Relaxed point defects in Sr2Mn2O5 (Pbam)

Each is one defect in a periodic cell, named by the atoms that it adds and removes. Nearby atoms may have rearranged, and its site needn't be the most stable one. Unless it was free, the lattice is the bulk crystal's, which may come from another functional.

One interstitial O atom (Mn8O21Sr8), relaxed in r2SCAN with the lattice free:
37
Lattice="0 0 -7.5846 -0.0025 10.8191 0 5.4705 -10.8204 0" pbc="T T T"
Mn 4.134 -6.748 -7.579
O 5.346 -2.81 -7.579
O 2.684 -2.634 -7.579
Mn 4.031 -1.321 -7.579
O 2.733 -0.006 -7.578
O 5.467 -0.007 -7.579
Mn 1.436 1.309 -7.579
O 2.783 2.621 -7.579
O 0.121 2.797 -7.579
O 2.732 5.403 -7.578
Mn 1.333 6.735 -7.579
O 4.307 -6.559 -5.705
Sr 3.947 -3.954 -5.682
Sr 1.257 -1.397 -5.744
O 4.019 -1.273 -5.679
O 1.448 1.26 -5.679
Sr 4.209 1.385 -5.744
Sr 1.52 3.942 -5.682
O 1.159 6.546 -5.705
Mn 4.134 -6.744 -3.786
O 5.348 -2.957 -3.786
O 2.608 -2.497 -3.786
Mn 4.112 -1.373 -3.786
O 5.467 -0.007 -3.786
Mn 1.355 1.36 -3.786
O 2.859 2.484 -3.786
O 0.119 2.944 -3.786
O 2.732 5.403 -3.787
Mn 1.333 6.731 -3.786
O 4.307 -6.558 -1.867
Sr 3.947 -3.955 -1.89
O 4.019 -1.272 -1.893
O 1.448 1.26 -1.893
Sr 1.52 3.942 -1.89
O 1.16 6.546 -1.867
Sr 1.257 -1.397 -1.829
Sr 4.209 1.385 -1.829
